Relaxed point defects in InGaAsP (R3m)

Each is one defect in a periodic cell, named by the atoms that it adds and removes. Nearby atoms may have rearranged, and its site needn't be the most stable one. Unless it was free, the lattice is the bulk crystal's, which may come from another functional.

Ta in place of one In atom (As12Ga12In11P12Ta, charge +2), loosely relaxed in r2SCAN+rVV10:
48
Lattice="-8.1306 2.3471 -6.7053 -2.0326 -8.2149 -6.7053 -10.1633 1.1736 6.7053" pbc="T T T"
Ta -10.118 -5.843 -13.35
P -10.15 -5.863 -10.876
Ga -10.175 -3.47 -10.163
As -3.912 -7.131 -7.74
As -6.174 -3.564 -7.742
As -14.29 -3.504 -7.736
As -10.181 -3.46 -7.728
As -8.134 0.178 -7.737
In -16.26 -4.739 -6.667
In -8.217 -4.744 -6.715
In -4.102 -4.671 -6.706
In -12.238 -4.645 -6.724
In -14.217 -1.164 -6.694
In -6.097 -1.214 -6.707
In -10.172 -1.123 -6.675
P -12.193 -4.677 -4.171
P -8.152 -4.71 -4.169
P -4.091 -4.698 -4.164
P -14.228 -1.173 -4.155
P -6.114 -1.194 -4.165
P -16.244 -4.699 -4.126
P -18.291 -1.156 -4.129
P -10.161 -1.168 -4.142
P -12.193 2.344 -4.142
Ga -14.193 -5.881 -3.544
Ga -10.172 -5.87 -3.544
Ga -6.115 -5.875 -3.466
Ga -8.142 -2.364 -3.469
Ga -4.071 -2.35 -3.497
Ga -16.25 -2.34 -3.466
Ga -12.197 -2.336 -3.464
Ga -6.056 1.136 -3.455
Ga -14.223 1.169 -3.466
Ga -10.181 1.164 -3.435
As -4.059 -2.341 -1.058
As -10.244 -5.915 -1.016
As -8.149 -2.408 -1.035
As -12.215 -2.342 -1.03
As -6.053 1.128 -1.02
As -14.236 1.159 -1.032
As -10.099 1.212 -1.007
In -10.206 -3.498 0.034
In -8.109 -0.06 -0.02
In -12.161 0.023 -0.043
In -4.024 -0.031 0.031
P -12.196 -0.002 2.515
P -8.117 -0.002 2.532
Ga -10.155 -1.138 3.164

Ta in place of one In atom (As12Ga12In11P12Ta, atomic moments summing to 1.3 μB), loosely relaxed in r2SCAN+rVV10:
48
Lattice="-8.1306 2.3471 -6.7053 -2.0326 -8.2149 -6.7053 -10.1633 1.1736 6.7053" pbc="T T T"
P -10.155 -5.86 -10.934
Ga -10.157 -3.527 -10.163
As -3.997 -7.101 -7.725
As -14.24 -3.519 -7.733
As -10.164 -3.495 -7.724
As -6.118 -3.536 -7.736
As -8.145 0.082 -7.727
Ta -20.3 -4.684 -6.693
In -16.259 -4.704 -6.693
In -12.2 -4.688 -6.711
In -8.155 -4.707 -6.708
In -4.08 -4.711 -6.714
In -14.233 -1.176 -6.703
In -6.117 -1.185 -6.716
In -10.174 -1.149 -6.701
P -12.193 -4.691 -4.168
P -8.133 -4.698 -4.161
P -4.07 -4.7 -4.166
P -14.228 -1.173 -4.159
P -10.168 -1.168 -4.158
P -6.106 -1.172 -4.168
P -12.196 2.343 -4.159
P -16.254 -4.693 -4.146
P -18.292 -1.166 -4.144
Ga -14.216 -5.87 -3.483
Ga -10.156 -5.864 -3.473
Ga -6.095 -5.871 -3.467
Ga -16.256 -2.344 -3.463
Ga -12.19 -2.344 -3.462
Ga -8.132 -2.343 -3.472
Ga -4.075 -2.35 -3.483
Ga -14.225 1.178 -3.465
Ga -10.146 1.186 -3.458
Ga -6.103 1.186 -3.461
As -10.199 -5.894 -1.003
As -12.206 -2.353 -1.025
As -8.138 -2.366 -1.032
As -4.08 -2.35 -1.044
As -14.241 1.168 -1.028
As -10.155 1.179 -1.018
As -6.085 1.162 -1.021
In -10.174 -3.522 0.013
In -12.203 -0.003 -0.022
In -8.131 -0.016 -0.01
In -4.056 -0.013 0.004
P -12.208 -0.003 2.52
P -8.128 0.001 2.534
Ga -10.163 -1.157 3.218

Ta in place of one In atom (As12Ga12In11P12Ta, charge -2), loosely relaxed in r2SCAN+rVV10:
48
Lattice="-8.1306 2.3471 -6.7053 -2.0326 -8.2149 -6.7053 -10.1633 1.1736 6.7053" pbc="T T T"
Ta -10.124 -5.845 -12.633
Ga -10.094 -3.568 -10.833
P -10.506 -6.066 -10.342
As -10.115 -3.465 -8.018
As -6.163 -3.558 -7.761
As -14.161 -3.52 -7.754
As -3.764 -7.226 -7.567
As -8.138 0.354 -7.568
In -8.252 -4.759 -6.784
In -4.126 -4.76 -6.761
In -12.056 -4.664 -6.785
In -10.085 -1.212 -6.762
In -6.183 -1.191 -6.76
In -16.215 -4.649 -6.708
P -12.134 -4.74 -4.182
P -8.146 -4.7 -4.179
P -4.099 -4.656 -4.215
P -10.228 -1.274 -4.183
P -14.223 -1.167 -4.162
P -6.085 -1.217 -4.214
P -12.318 2.348 -4.186
P -16.092 -4.684 -4.145
P -18.2 -1.039 -4.147
Ga -6.103 1.263 -4.105
Ga -6.088 -5.836 -3.489
Ga -12.22 -2.422 -3.461
Ga -16.233 -2.334 -3.49
Ga -8.102 -2.349 -3.489
Ga -14.308 1.196 -3.464
Ga -14.121 -5.874 -3.363
Ga -4.105 -2.366 -3.44
Ga -10.488 0.991 -3.416
Ga -10.143 -5.856 -3.308
As -6.029 1.193 -1.311
As -12.202 -2.391 -1.007
As -8.092 -2.295 -1.05
As -4.022 -2.324 -1.007
As -10.255 1.12 -0.952
As -14.268 1.186 -1.01
As -10.293 -5.948 -0.804
In -8.037 0.101 -0.083
In -4.062 0.084 -0.061
In -10.097 -3.511 -0.005
In -6.07 -3.509 -0.016
In -12.278 -0.05 0.083
P -8.144 0.076 2.52
P -12.215 -0.009 2.629
Ga -10.118 -1.08 3.34

Ta in place of one In atom (As12Ga12In11P12Ta, charge -4), relaxed in r2SCAN+rVV10:
48
Lattice="-8.1306 2.3471 -6.7053 -2.0326 -8.2149 -6.7053 -10.1633 1.1736 6.7053" pbc="T T T"
Ta -10.088 -5.839 -12.325
Ga -10.129 -3.528 -10.923
P -10.185 -5.896 -9.993
As -10.178 -3.505 -7.99
As -14.157 -3.556 -7.729
As -6.179 -3.588 -7.739
As -3.773 -7.253 -7.474
As -8.149 0.336 -7.473
In -8.287 -4.799 -6.786
In -4.122 -4.791 -6.769
In -10.056 -1.278 -6.763
In -6.195 -1.206 -6.771
In -12.069 -4.776 -6.74
In -16.242 -4.672 -6.713
Ga -10.114 1.193 -4.343
P -8.156 -4.723 -4.156
P -4.135 -4.642 -4.206
P -10.188 -1.269 -4.186
P -6.076 -1.283 -4.207
P -14.216 -1.182 -4.152
Ga -6.074 1.182 -4.228
P -12.285 2.352 -4.188
P -16.078 -4.712 -4.13
P -12.142 -4.736 -4.129
P -18.205 -1.029 -4.127
Ga -6.1 -5.861 -3.478
Ga -16.249 -2.355 -3.467
Ga -8.113 -2.375 -3.475
Ga -12.178 -2.393 -3.428
Ga -4.092 -2.375 -3.41
Ga -14.251 1.189 -3.428
Ga -14.108 -5.897 -3.256
Ga -10.154 -5.878 -3.274
As -6.082 1.133 -1.286
As -10.195 1.141 -1.203
As -12.211 -2.347 -0.97
As -8.111 -2.293 -1.022
As -4.005 -2.328 -0.968
As -14.225 1.134 -0.97
As -10.351 -5.993 -0.77
In -4.096 0.121 -0.06
In -10.12 -3.54 -0.004
In -6.07 -3.523 -0.021
In -8.126 0.128 -0.036
In -12.105 0.038 0.08
P -8.131 0.043 2.574
P -12.194 -0.011 2.651
Ga -10.118 -1.074 3.45

Ta in place of one In atom (As12Ga12In11P12Ta, charge -3, atomic moments summing to 0.6 μB), relaxed in r2SCAN+rVV10:
48
Lattice="-8.1306 2.3471 -6.7053 -2.0326 -8.2149 -6.7053 -10.1633 1.1736 6.7053" pbc="T T T"
Ta -10.064 -5.824 -12.532
Ga -10.081 -3.582 -10.939
P -10.455 -6.051 -10.231
As -10.111 -3.477 -8.008
As -6.151 -3.565 -7.755
As -14.139 -3.534 -7.747
As -3.748 -7.23 -7.538
As -8.123 0.346 -7.538
In -8.242 -4.772 -6.781
In -4.116 -4.783 -6.775
In -12.035 -4.681 -6.764
In -10.06 -1.223 -6.767
In -6.186 -1.194 -6.775
In -16.197 -4.659 -6.699
P -12.124 -4.754 -4.157
P -8.128 -4.708 -4.168
P -4.09 -4.661 -4.218
P -10.211 -1.28 -4.182
P -14.215 -1.178 -4.156
P -6.07 -1.234 -4.219
Ga -6.098 1.253 -4.222
P -12.302 2.34 -4.185
P -16.07 -4.701 -4.132
P -18.191 -1.03 -4.132
Ga -6.069 -5.843 -3.487
Ga -12.202 -2.426 -3.452
Ga -8.084 -2.355 -3.487
Ga -16.233 -2.346 -3.48
Ga -10.432 1.006 -3.452
Ga -14.287 1.189 -3.454
Ga -4.103 -2.383 -3.431
Ga -14.113 -5.89 -3.318
Ga -10.122 -5.858 -3.289
As -6.021 1.177 -1.304
As -12.194 -2.388 -0.999
As -8.085 -2.29 -1.043
As -4.015 -2.335 -0.993
As -10.247 1.109 -0.952
As -14.247 1.171 -1
As -10.27 -5.95 -0.789
In -8.025 0.107 -0.062
In -4.044 0.089 -0.065
In -10.087 -3.512 0.005
In -6.065 -3.519 -0.016
In -12.256 -0.053 0.102
P -8.136 0.069 2.545
P -12.207 -0.021 2.645
Ga -10.113 -1.085 3.387

Ta in place of one In atom (As12Ga12In11P12Ta, charge -1, atomic moments summing to 1.8 μB), loosely relaxed in r2SCAN+rVV10:
48
Lattice="-8.1306 2.3471 -6.7053 -2.0326 -8.2149 -6.7053 -10.1633 1.1736 6.7053" pbc="T T T"
Ta -10.141 -5.857 -13.207
P -10.187 -5.879 -10.763
Ga -10.156 -3.511 -10.175
As -14.256 -3.521 -7.751
As -6.123 -3.536 -7.761
As -3.929 -7.121 -7.722
As -10.17 -3.467 -7.726
As -8.128 0.153 -7.721
In -16.304 -4.69 -6.726
In -12.207 -4.675 -6.724
In -8.165 -4.713 -6.737
In -4.091 -4.732 -6.739
In -6.138 -1.178 -6.739
In -10.129 -1.115 -6.705
P -16.262 -4.695 -4.174
P -12.195 -4.703 -4.18
P -8.105 -4.678 -4.189
P -4.062 -4.687 -4.18
P -18.295 -1.174 -4.174
P -14.223 -1.171 -4.169
P -10.172 -1.167 -4.156
P -6.092 -1.173 -4.181
P -12.201 2.344 -4.157
Ga -14.23 -5.858 -3.471
Ga -10.142 -5.854 -3.477
Ga -6.085 -5.851 -3.49
Ga -12.19 -2.362 -3.473
Ga -16.26 -2.346 -3.489
Ga -8.115 -2.339 -3.491
Ga -4.069 -2.347 -3.48
Ga -14.238 1.187 -3.474
Ga -6.088 1.176 -3.469
Ga -10.181 1.169 -3.43
As -10.272 -5.933 -1.015
As -8.147 -2.371 -1.048
As -4.072 -2.351 -1.037
As -12.212 -2.35 -1.031
As -6.057 1.141 -1.02
As -14.235 1.161 -1.031
As -10.167 1.17 -0.989
In -10.182 -3.563 -0.022
In -6.102 -3.521 -0.01
In -12.211 -0.012 0.008
In -8.119 -0.021 -0.017
In -4 0.001 0
P -12.205 -0.007 2.541
P -8.136 0.007 2.526
Ga -10.152 -1.179 3.237

Ta in place of one In atom (As12Ga12In11P12Ta, charge +1, atomic moments summing to 0.7 μB), loosely relaxed in r2SCAN+rVV10:
48
Lattice="-8.1306 2.3471 -6.7053 -2.0326 -8.2149 -6.7053 -10.1633 1.1736 6.7053" pbc="T T T"
P -10.143 -5.854 -10.904
Ga -10.161 -3.497 -10.156
As -3.967 -7.164 -7.733
As -14.256 -3.517 -7.729
As -10.159 -3.481 -7.723
As -6.132 -3.544 -7.736
As -8.186 0.146 -7.733
Ta -20.268 -4.661 -6.667
In -16.255 -4.723 -6.682
In -12.205 -4.666 -6.722
In -8.172 -4.72 -6.706
In -4.089 -4.722 -6.707
In -14.235 -1.176 -6.696
In -6.132 -1.186 -6.708
In -10.189 -1.144 -6.686
P -12.184 -4.683 -4.173
P -8.139 -4.701 -4.159
P -4.078 -4.703 -4.163
P -14.229 -1.172 -4.157
P -6.11 -1.183 -4.164
P -16.247 -4.697 -4.135
P -18.29 -1.157 -4.135
P -10.165 -1.166 -4.148
P -12.194 2.342 -4.15
Ga -14.199 -5.872 -3.51
Ga -10.159 -5.864 -3.521
Ga -6.102 -5.874 -3.46
Ga -16.255 -2.343 -3.465
Ga -12.195 -2.34 -3.46
Ga -8.136 -2.349 -3.461
Ga -4.069 -2.35 -3.498
Ga -14.226 1.174 -3.46
Ga -10.168 1.174 -3.459
Ga -6.077 1.161 -3.454
As -4.083 -2.357 -1.056
As -10.199 -5.893 -1.02
As -12.219 -2.357 -1.026
As -8.146 -2.379 -1.026
As -14.251 1.16 -1.026
As -10.13 1.196 -1.025
As -6.069 1.155 -1.02
In -10.191 -3.507 0.023
In -12.186 0.008 -0.044
In -8.117 -0.027 -0.02
In -4.057 -0.036 0.016
P -12.198 0.003 2.51
P -8.118 0.007 2.529
Ga -10.157 -1.141 3.193

Ta in place of one In atom (As12Ga12In11P12Ta, charge +2), relaxed in HSE06:
48
Lattice="-8.1306 2.3471 -6.7053 -2.0326 -8.2149 -6.7053 -10.1633 1.1736 6.7053" pbc="T T T"
Ta -10.116 -5.843 -13.332
P -10.157 -5.865 -10.882
Ga -10.175 -3.465 -10.168
As -3.893 -7.15 -7.734
As -6.158 -3.555 -7.73
As -14.291 -3.508 -7.731
As -10.172 -3.463 -7.728
As -8.139 0.203 -7.735
In -16.27 -4.737 -6.666
In -8.199 -4.733 -6.713
In -4.089 -4.685 -6.704
In -12.231 -4.649 -6.729
In -14.22 -1.168 -6.697
In -6.101 -1.199 -6.705
In -10.169 -1.123 -6.678
P -12.195 -4.681 -4.177
P -8.155 -4.71 -4.168
P -4.092 -4.697 -4.168
P -14.226 -1.173 -4.161
P -10.164 -1.175 -4.151
P -6.114 -1.196 -4.169
P -12.198 2.346 -4.151
P -16.245 -4.696 -4.129
P -18.289 -1.159 -4.131
Ga -14.193 -5.882 -3.543
Ga -10.178 -5.874 -3.546
Ga -6.118 -5.873 -3.464
Ga -8.144 -2.364 -3.465
Ga -4.071 -2.35 -3.491
Ga -16.245 -2.337 -3.46
Ga -12.199 -2.339 -3.464
Ga -6.053 1.134 -3.461
Ga -14.225 1.167 -3.466
Ga -10.193 1.156 -3.443
As -4.058 -2.342 -1.05
As -10.266 -5.925 -1.012
As -8.151 -2.406 -1.026
As -12.213 -2.347 -1.026
As -6.05 1.138 -1.022
As -14.239 1.163 -1.027
As -10.105 1.208 -1.012
In -10.206 -3.504 0.037
In -8.109 -0.051 -0.025
In -12.164 0.021 -0.041
In -4.023 -0.03 0.028
P -12.197 -0.001 2.516
P -8.118 -0.003 2.527
Ga -10.155 -1.136 3.16

Ta in place of one In atom (As12Ga12In11P12Ta, charge +1, atomic moments summing to 0.7 μB), loosely relaxed in HSE06:
48
Lattice="-8.1306 2.3471 -6.7053 -2.0326 -8.2149 -6.7053 -10.1633 1.1736 6.7053" pbc="T T T"
P -10.146 -5.852 -10.899
Ga -10.16 -3.49 -10.168
As -3.94 -7.184 -7.725
As -14.253 -3.522 -7.723
As -10.155 -3.484 -7.729
As -6.116 -3.533 -7.721
As -8.188 0.181 -7.727
In -16.267 -4.723 -6.686
In -12.198 -4.673 -6.718
In -8.16 -4.713 -6.706
In -4.076 -4.739 -6.708
In -14.233 -1.175 -6.696
In -6.141 -1.163 -6.709
In -10.181 -1.138 -6.694
Ta -20.267 -4.659 -6.641
P -12.192 -4.688 -4.169
P -8.144 -4.701 -4.16
P -4.081 -4.703 -4.168
P -14.228 -1.17 -4.158
P -10.165 -1.176 -4.161
P -6.111 -1.183 -4.169
P -12.195 2.346 -4.162
P -16.244 -4.695 -4.144
P -18.283 -1.16 -4.144
Ga -14.204 -5.878 -3.5
Ga -10.166 -5.87 -3.519
Ga -6.106 -5.872 -3.459
Ga -8.136 -2.351 -3.456
Ga -4.07 -2.351 -3.494
Ga -16.249 -2.342 -3.459
Ga -12.196 -2.343 -3.462
Ga -14.225 1.176 -3.463
Ga -10.175 1.165 -3.472
Ga -6.075 1.162 -3.468
As -4.076 -2.353 -1.051
As -10.225 -5.908 -1.015
As -12.22 -2.361 -1.024
As -8.147 -2.371 -1.014
As -14.255 1.162 -1.025
As -10.135 1.192 -1.034
As -6.069 1.161 -1.029
In -10.195 -3.516 0.02
In -12.189 0.006 -0.042
In -8.118 -0.014 -0.015
In -4.049 -0.031 0.009
P -12.199 0.001 2.511
P -8.126 -0.002 2.535
Ga -10.163 -1.147 3.203

Ta in place of one In atom (As12Ga12In11P12Ta, atomic moments summing to 1.3 μB), loosely relaxed in HSE06:
48
Lattice="-8.1306 2.3471 -6.7053 -2.0326 -8.2149 -6.7053 -10.1633 1.1736 6.7053" pbc="T T T"
Ta -10.143 -5.857 -13.377
P -10.156 -5.858 -10.927
Ga -10.159 -3.524 -10.171
As -3.973 -7.11 -7.719
As -14.237 -3.526 -7.729
As -10.164 -3.489 -7.727
As -6.108 -3.53 -7.731
As -8.143 0.113 -7.721
In -16.277 -4.698 -6.698
In -12.195 -4.689 -6.708
In -8.15 -4.705 -6.715
In -4.073 -4.721 -6.715
In -6.124 -1.17 -6.717
In -10.163 -1.137 -6.703
P -16.259 -4.696 -4.155
P -12.195 -4.695 -4.164
P -8.136 -4.695 -4.173
P -4.075 -4.701 -4.169
P -18.289 -1.173 -4.158
P -14.228 -1.169 -4.163
P -10.168 -1.171 -4.162
P -6.107 -1.178 -4.171
P -12.194 2.342 -4.162
Ga -14.221 -5.869 -3.474
Ga -10.156 -5.865 -3.474
Ga -6.102 -5.871 -3.469
Ga -4.074 -2.352 -3.482
Ga -16.254 -2.346 -3.466
Ga -12.192 -2.346 -3.465
Ga -8.134 -2.346 -3.466
Ga -14.227 1.181 -3.464
Ga -10.145 1.184 -3.469
Ga -6.105 1.181 -3.469
As -10.23 -5.91 -1.008
As -12.204 -2.355 -1.024
As -8.141 -2.356 -1.02
As -4.074 -2.348 -1.039
As -14.239 1.172 -1.023
As -10.16 1.177 -1.025
As -6.077 1.159 -1.025
In -10.178 -3.537 0.005
In -6.102 -3.524 0
In -12.2 -0.003 -0.013
In -8.13 -0.005 -0.005
In -4.037 -0.011 0.002
P -12.204 -0.003 2.533
P -8.134 -0.001 2.539
Ga -10.164 -1.167 3.229

Ta in place of one In atom (As12Ga12In11P12Ta, charge -2), relaxed in HSE06:
48
Lattice="-8.1306 2.3471 -6.7053 -2.0326 -8.2149 -6.7053 -10.1633 1.1736 6.7053" pbc="T T T"
Ta -10.117 -5.842 -12.618
Ga -10.095 -3.56 -10.827
P -10.5 -6.064 -10.34
As -10.118 -3.472 -8.005
As -6.144 -3.546 -7.753
As -14.174 -3.518 -7.748
As -3.749 -7.228 -7.565
As -8.133 0.366 -7.568
In -8.233 -4.75 -6.782
In -4.111 -4.761 -6.757
In -12.069 -4.665 -6.785
In -10.089 -1.2 -6.767
In -6.176 -1.177 -6.756
In -16.229 -4.647 -6.713
P -16.094 -4.684 -4.153
P -12.137 -4.734 -4.187
P -8.148 -4.702 -4.176
P -4.104 -4.659 -4.215
P -10.227 -1.276 -4.193
P -14.226 -1.171 -4.159
P -6.089 -1.22 -4.214
P -18.201 -1.038 -4.155
P -12.32 2.345 -4.196
Ga -6.097 1.257 -4.099
Ga -6.092 -5.843 -3.486
Ga -12.218 -2.418 -3.46
Ga -8.107 -2.352 -3.483
Ga -16.239 -2.336 -3.489
Ga -14.304 1.192 -3.461
Ga -14.122 -5.873 -3.364
Ga -4.099 -2.364 -3.449
Ga -10.489 0.99 -3.425
Ga -10.15 -5.86 -3.311
As -6.036 1.192 -1.299
As -12.2 -2.384 -1.004
As -8.097 -2.304 -1.041
As -4.034 -2.329 -1.012
As -10.25 1.125 -0.963
As -14.26 1.186 -1.005
As -10.309 -5.956 -0.81
In -8.044 0.094 -0.083
In -4.052 0.077 -0.065
In -10.104 -3.521 -0.01
In -6.076 -3.511 -0.01
In -12.269 -0.044 0.077
P -8.139 0.069 2.516
P -12.21 -0.005 2.618
Ga -10.119 -1.079 3.338

Ta in place of one In atom (As12Ga12In11P12Ta, charge -4), relaxed in HSE06:
48
Lattice="-8.1306 2.3471 -6.7053 -2.0326 -8.2149 -6.7053 -10.1633 1.1736 6.7053" pbc="T T T"
Ta -10.092 -5.841 -12.331
Ga -10.131 -3.529 -10.938
P -10.194 -5.902 -10.013
As -10.179 -3.519 -7.986
As -6.164 -3.577 -7.734
As -14.167 -3.544 -7.728
As -3.77 -7.252 -7.463
As -8.149 0.339 -7.463
In -8.269 -4.789 -6.785
In -4.116 -4.786 -6.766
In -10.061 -1.282 -6.769
In -6.188 -1.198 -6.766
In -12.081 -4.77 -6.738
In -16.242 -4.674 -6.713
In -14.202 -1.174 -6.716
Ga -10.119 1.186 -4.367
P -8.16 -4.724 -4.151
P -4.134 -4.639 -4.207
P -10.189 -1.273 -4.198
P -6.07 -1.283 -4.206
Ga -6.076 1.182 -4.241
P -12.283 2.353 -4.198
P -16.08 -4.718 -4.132
P -12.14 -4.732 -4.129
P -14.224 -1.184 -4.144
P -18.206 -1.03 -4.131
Ga -6.099 -5.862 -3.481
Ga -16.256 -2.362 -3.467
Ga -8.113 -2.371 -3.478
Ga -12.181 -2.389 -3.428
Ga -4.082 -2.371 -3.411
Ga -14.247 1.188 -3.429
Ga -10.157 -5.88 -3.262
Ga -14.106 -5.895 -3.249
As -6.093 1.138 -1.282
As -10.191 1.144 -1.199
As -12.214 -2.343 -0.968
As -8.107 -2.307 -1.02
As -4.01 -2.33 -0.965
As -14.221 1.131 -0.968
As -10.353 -5.995 -0.756
In -4.099 0.12 -0.063
In -10.123 -3.541 -0.005
In -8.127 0.115 -0.034
In -12.104 0.038 0.082
P -12.185 -0.006 2.647
P -8.127 0.043 2.575
Ga -10.116 -1.077 3.456

Ta in place of one In atom (As12Ga12In11P12Ta, charge -3, atomic moments summing to 0.6 μB), relaxed in HSE06:
48
Lattice="-8.1306 2.3471 -6.7053 -2.0326 -8.2149 -6.7053 -10.1633 1.1736 6.7053" pbc="T T T"
Ta -10.071 -5.829 -12.536
Ga -10.08 -3.582 -10.948
P -10.458 -6.053 -10.244
As -10.112 -3.485 -8.002
As -6.138 -3.558 -7.748
As -14.151 -3.533 -7.741
As -3.739 -7.229 -7.538
As -8.117 0.354 -7.54
In -8.229 -4.766 -6.777
In -4.107 -4.782 -6.771
In -12.043 -4.68 -6.765
In -10.061 -1.217 -6.77
In -6.18 -1.186 -6.771
In -16.205 -4.659 -6.697
In -14.197 -1.173 -6.718
P -12.125 -4.748 -4.161
P -8.133 -4.709 -4.16
P -4.092 -4.663 -4.218
P -10.212 -1.279 -4.189
P -14.215 -1.179 -4.157
P -6.073 -1.233 -4.218
Ga -6.097 1.255 -4.231
P -12.302 2.338 -4.191
P -16.068 -4.7 -4.134
P -18.187 -1.03 -4.135
Ga -6.071 -5.847 -3.484
Ga -12.201 -2.421 -3.451
Ga -8.088 -2.354 -3.482
Ga -16.232 -2.347 -3.479
Ga -14.283 1.186 -3.452
Ga -4.1 -2.38 -3.438
Ga -10.437 1.004 -3.448
Ga -14.111 -5.891 -3.319
Ga -10.129 -5.864 -3.287
As -6.029 1.179 -1.3
As -12.192 -2.382 -0.994
As -8.087 -2.299 -1.034
As -4.02 -2.336 -0.995
As -10.243 1.113 -0.956
As -14.24 1.17 -0.994
As -10.279 -5.954 -0.787
In -8.029 0.101 -0.063
In -4.039 0.087 -0.067
In -10.09 -3.517 0.007
In -12.25 -0.049 0.101
P -8.131 0.062 2.541
P -12.207 -0.019 2.636
Ga -10.114 -1.084 3.384

Ta in place of one In atom (As12Ga12In11P12Ta, charge -1, atomic moments summing to 1.8 μB), loosely relaxed in HSE06:
48
Lattice="-8.1306 2.3471 -6.7053 -2.0326 -8.2149 -6.7053 -10.1633 1.1736 6.7053" pbc="T T T"
Ta -10.148 -5.859 -13.153
P -10.19 -5.878 -10.734
Ga -10.158 -3.506 -10.182
As -6.104 -3.525 -7.754
As -3.889 -7.141 -7.72
As -14.252 -3.529 -7.737
As -10.168 -3.46 -7.728
As -8.128 0.202 -7.721
In -4.078 -4.753 -6.744
In -16.332 -4.68 -6.738
In -12.198 -4.677 -6.716
In -8.15 -4.706 -6.748
In -6.152 -1.155 -6.745
In -10.115 -1.098 -6.714
P -16.264 -4.7 -4.188
P -12.191 -4.7 -4.174
P -8.105 -4.678 -4.205
P -4.072 -4.694 -4.187
P -18.295 -1.174 -4.189
P -14.231 -1.17 -4.173
P -10.164 -1.18 -4.167
P -6.097 -1.178 -4.188
P -12.2 2.346 -4.165
Ga -14.229 -5.854 -3.459
Ga -10.14 -5.855 -3.474
Ga -6.094 -5.855 -3.482
Ga -16.265 -2.352 -3.49
Ga -12.193 -2.357 -3.477
Ga -4.07 -2.351 -3.485
Ga -8.114 -2.347 -3.479
Ga -14.237 1.186 -3.473
Ga -6.088 1.173 -3.477
Ga -10.186 1.159 -3.445
As -10.322 -5.961 -1.028
As -12.208 -2.355 -1.031
As -8.151 -2.364 -1.028
As -4.065 -2.345 -1.039
As -6.049 1.139 -1.025
As -14.237 1.168 -1.028
As -10.175 1.168 -1
In -10.189 -3.591 -0.033
In -6.099 -3.521 -0.011
In -12.214 -0.013 0.013
In -8.118 -0.01 -0.012
In -3.976 0.006 -0.006
P -8.138 0.005 2.531
P -12.203 -0.002 2.55
Ga -10.154 -1.182 3.246
